Relaxed structures: P63/mmc Ti2InN(0001) on F-43m BAs(110)

10 cells of Ti2InN(0001) on 5 of BAs(110), with [14-50] along [1-11]; the film is strained by +4.4% and −4.9% in the plane and +0.3% along its normal. The learned potential PET-MAD placed the film on the substrate, for up to three pairs of terminations. DFT then relaxed up to 6 Å on each side of the interface, with the rest of the substrate held and the rest of the film rigid, and the same atoms of each slab alone.

The strained slab of P63/mmc Ti2InN(0001) alone (20 In, 20 N and 40 Ti atoms), relaxed in r2SCAN+rVV10:
80
Lattice="-6.7606 4.7805 0 -3.3803 -9.5609 0 0 0 25.6" pbc="T T F"
Ti -4.147 -7.72 6.961
Ti -7.189 -6.764 6.961
Ti -4.823 -4.852 6.961
Ti -7.865 -3.896 6.961
Ti -2.457 -2.94 6.961
Ti -5.499 -1.983 6.961
Ti -8.541 -1.027 6.961
Ti -3.133 -0.071 6.961
Ti -6.175 0.885 6.961
Ti -6.851 3.753 6.961
N -5.382 -6.457 8.059
N -8.425 -5.501 8.059
N -3.016 -4.545 8.059
N -6.059 -3.589 8.059
N -9.101 -2.633 8.059
N -3.692 -1.677 8.059
N -6.734 -0.721 8.059
N -1.326 0.235 8.059
N -4.368 1.191 8.059
N -7.41 2.147 8.059
Ti -3.58 -6.146 9.168
Ti -6.622 -5.19 9.168
Ti -9.664 -4.234 9.168
Ti -4.256 -3.278 9.168
Ti -7.298 -2.322 9.168
Ti -1.89 -1.366 9.168
Ti -4.932 -0.409 9.168
Ti -7.974 0.547 9.168
Ti -2.566 1.503 9.168
Ti -5.608 2.459 9.168
In -4.174 -7.776 11.558
In -7.216 -6.82 11.558
In -4.85 -4.908 11.558
In -7.892 -3.952 11.558
In -2.483 -2.996 11.558
In -5.526 -2.04 11.558
In -8.568 -1.084 11.558
In -3.159 -0.128 11.558
In -6.202 0.829 11.558
In -6.878 3.697 11.558
Ti -3.598 -6.173 13.916
Ti -6.64 -5.217 13.916
Ti -9.682 -4.261 13.916
Ti -4.274 -3.305 13.916
Ti -7.316 -2.349 13.916
Ti -1.908 -1.392 13.916
Ti -4.95 -0.436 13.916
Ti -7.992 0.52 13.916
Ti -2.584 1.476 13.916
Ti -5.626 2.432 13.916
N -5.393 -6.481 15.027
N -8.435 -5.525 15.027
N -3.027 -4.569 15.027
N -6.069 -3.613 15.027
N -9.111 -2.657 15.027
N -3.703 -1.701 15.027
N -6.745 -0.745 15.027
N -1.337 0.211 15.027
N -4.379 1.168 15.027
N -7.421 2.124 15.027
Ti -4.148 -7.749 16.131
Ti -7.19 -6.793 16.131
Ti -4.824 -4.881 16.131
Ti -7.866 -3.925 16.131
Ti -2.458 -2.969 16.131
Ti -5.5 -2.013 16.131
Ti -8.542 -1.056 16.131
Ti -3.134 -0.1 16.131
Ti -6.176 0.856 16.131
Ti -6.852 3.724 16.131
In -3.573 -6.16 18.601
In -6.615 -5.204 18.601
In -9.657 -4.248 18.601
In -4.249 -3.292 18.601
In -7.291 -2.336 18.601
In -1.882 -1.38 18.601
In -4.925 -0.424 18.601
In -7.967 0.533 18.601
In -2.558 1.489 18.601
In -5.601 2.445 18.601
